Relaxed surfaces of Rh2AlGe2 (P-3m1)

Miller indices refer to the conventional cell with roughly a = 4.1 Å, c = 4.9 Å. A slab's termination, or an adsorbate's site, needn't be the most stable one. Unless it was free, the lattice is the bulk crystal's, which may come from another functional.

A (0001) slab (2 Al, 4 Ge and 4 Rh atoms), relaxed in RPBE:
10
Lattice="4.3001 0 0 -2.15 3.724 0 0 0 22.9668" pbc="T T F"
Ge 0 2.483 7.228
Rh 2.15 1.241 8.095
Al 0 0 8.814
Rh 0 2.483 9.769
Ge 2.15 1.241 10.632
Ge 0 2.483 12.334
Rh 2.15 1.241 13.198
Al 0 0 14.153
Rh 0 2.483 14.872
Ge 2.15 1.241 15.739

A (0001) slab with H added as an adsorbate (6 Al, 12 Ge, 1 H and 12 Rh atoms), relaxed in RPBE with the first 18 atoms held:
31
Lattice="0 7.4479 0 -6.4501 3.724 0 0 0 22.9668" pbc="T T F"
Ge -4.3 2.483 5.978
Ge 0 2.483 5.978
Ge -2.15 6.207 5.978
Rh -2.15 1.241 6.845
Rh -4.3 4.965 6.845
Rh 0 4.965 6.845
Al 0 0 7.564
Al -2.15 3.724 7.564
Al -4.3 7.448 7.564
Rh -4.3 2.483 8.519
Rh 0 2.483 8.519
Rh -2.15 6.207 8.519
Ge -2.15 1.241 9.382
Ge -4.3 4.965 9.382
Ge 0 4.965 9.382
Ge -4.3 2.483 11.084
Ge 0 2.483 11.084
Ge -2.15 6.207 11.084
Rh -6.418 8.693 11.944
Rh -2.182 8.693 11.944
Rh -4.3 4.941 11.98
Al -4.3 7.45 12.816
Al -6.435 3.716 12.872
Al -2.165 3.716 12.872
Rh -0.011 2.475 13.617
Rh -2.139 6.199 13.617
Rh -4.3 9.893 13.69
Ge -0.031 4.924 14.473
Ge -4.3 5.123 14.533
Ge -2.119 8.648 14.473
H -4.3 3.222 15.17

A (0001) slab with H added as an adsorbate (6 Al, 12 Ge, 1 H and 12 Rh atoms), relaxed in RPBE with the first 18 atoms held:
31
Lattice="0 7.4479 0 -6.4501 3.724 0 0 0 22.9668" pbc="T T F"
Ge -4.3 2.483 5.978
Ge 0 2.483 5.978
Ge -2.15 6.207 5.978
Rh -2.15 1.241 6.845
Rh -4.3 4.965 6.845
Rh 0 4.965 6.845
Al 0 0 7.564
Al -2.15 3.724 7.564
Al -4.3 7.448 7.564
Rh -4.3 2.483 8.519
Rh 0 2.483 8.519
Rh -2.15 6.207 8.519
Ge -2.15 1.241 9.382
Ge -4.3 4.965 9.382
Ge 0 4.965 9.382
Ge -4.3 2.483 11.084
Ge 0 2.483 11.084
Ge -2.15 6.207 11.084
Rh -2.15 1.241 11.929
Rh 0 4.965 11.929
Rh -4.3 4.965 11.98
Al -6.441 3.729 12.939
Al -2.159 3.729 12.939
Al -4.3 7.437 12.939
Rh -0.01 2.488 13.591
Rh -2.14 6.212 13.591
Rh -4.3 9.919 13.591
Ge -2.15 1.241 14.492
Ge 0 4.965 14.492
Ge -4.3 4.965 14.582
H -4.3 4.965 16.145
